Relaxed structures: Si0.03125Ge0.96875/Si0.1875Ge0.8125 on Ge(001)

Each layer is strained to the substrate's lattice, and an alloy is one quasirandom cell.

A superlattice of the two layers (Ge85Si11), relaxed in r2SCAN:
96
Lattice="7.9903 0 0 0 7.9903 0 0 0 33.633" pbc="T T T"
Si 0 0.001 0.709
Ge 3.995 0.001 0.708
Ge 4.001 3.996 0.696
Ge 7.985 3.996 0.699
Ge 6.021 0.006 2.092
Ge 1.999 4.001 2.106
Ge 5.991 3.99 2.116
Ge 1.969 7.985 2.091
Ge 1.993 1.994 3.511
Ge 5.997 1.993 3.522
Ge 1.993 5.997 3.519
Ge 5.997 5.998 3.513
Ge 0.002 1.999 4.934
Ge 3.993 1.995 4.927
Ge 3.996 5.996 4.927
Ge 7.989 5.992 4.934
Ge 0.001 0 6.344
Ge 3.994 0 6.344
Ge 0 3.995 6.345
Ge 3.995 3.995 6.346
Ge 1.997 0 7.756
Ge 5.993 0 7.755
Ge 1.993 3.996 7.762
Ge 5.997 3.995 7.762
Ge 1.992 1.993 9.172
Ge 5.997 1.994 9.173
Ge 1.992 5.997 9.172
Ge 5.997 5.996 9.173
Ge 0 1.97 10.601
Ge 3.995 1.997 10.576
Ge 0.001 6.02 10.601
Ge 3.994 5.992 10.576
Si 0 0 11.986
Ge 3.995 0 11.985
Ge 0.001 3.995 11.991
Ge 3.994 3.995 11.989
Ge 1.97 0.001 13.372
Ge 1.997 3.993 13.408
Ge 5.992 3.996 13.399
Ge 6.02 7.988 13.371
Ge 1.993 1.985 14.812
Ge 5.996 1.99 14.795
Ge 1.994 6.005 14.803
Ge 5.996 5.999 14.804
Ge 4.004 1.984 16.216
Ge 7.98 1.99 16.219
Ge 0.002 5.999 16.219
Ge 3.993 6.005 16.216
Ge -0.001 3.994 17.614
Ge 3.995 3.994 17.615
Ge 7.964 7.989 17.644
Ge 4.021 7.989 17.654
Ge 1.991 0.027 19.044
Ge 1.992 3.967 19.03
Ge 5.997 4.022 19.027
Si 5.999 7.964 19.033
Si 1.988 2.003 20.419
Ge 6.003 1.971 20.387
Ge 1.987 5.987 20.419
Si 6.002 6.018 20.388
Ge 0.018 2 21.815
Ge 3.976 2 21.767
Ge 4.03 5.992 21.766
Ge 7.954 5.992 21.815
Ge 3.996 0.001 23.17
Si 7.989 0.001 23.17
Ge 4.027 3.996 23.187
Si 7.96 3.996 23.188
Ge 6.022 0.005 24.548
Ge 1.969 4 24.549
Si 6.021 3.991 24.547
Ge 1.968 7.986 24.548
Ge 6.003 2.027 25.934
Ge 6.003 5.965 25.934
Ge 1.989 1.994 25.965
Ge 1.989 5.996 25.965
Ge 4.01 1.999 27.356
Ge 7.976 1.998 27.372
Ge 4.002 5.99 27.356
Ge 7.986 5.992 27.372
Ge 0 3.995 28.775
Ge 3.996 3.995 28.772
Ge 4.029 7.989 28.778
Ge 7.957 7.989 28.787
Ge 1.998 0.027 30.168
Ge 1.995 3.967 30.187
Ge 5.996 4.023 30.187
Si 5.993 7.965 30.176
Ge 5.997 1.965 31.538
Si 5.996 6.025 31.539
Si 1.994 1.99 31.558
Ge 1.994 6 31.558
Ge 0.024 1.967 32.947
Ge 3.972 1.992 32.922
Ge 4.026 6.001 32.923
Ge 7.959 6.025 32.947
